Relaxed crystal structures

CsSi3As3 (Pbam), relaxed in r2SCAN:
{"group": "Pbam", "cell": {"a": 10.097, "b": 20.946, "c": 3.711}, "sites": [["Cs", "4g", 0.2187, 0.1936, 0], ["Si", "4g", 0.112, 0.9859, 0], ["Si", "4g", 0.174, 0.8781, 0], ["Si", "4h", 0.0926, 0.4666, 0.5], ["As", "4g", 0.0877, 0.3949, 0], ["As", "4h", 0.1015, 0.8201, 0.5], ["As", "4h", 0.2179, 0.0363, 0.5]]}
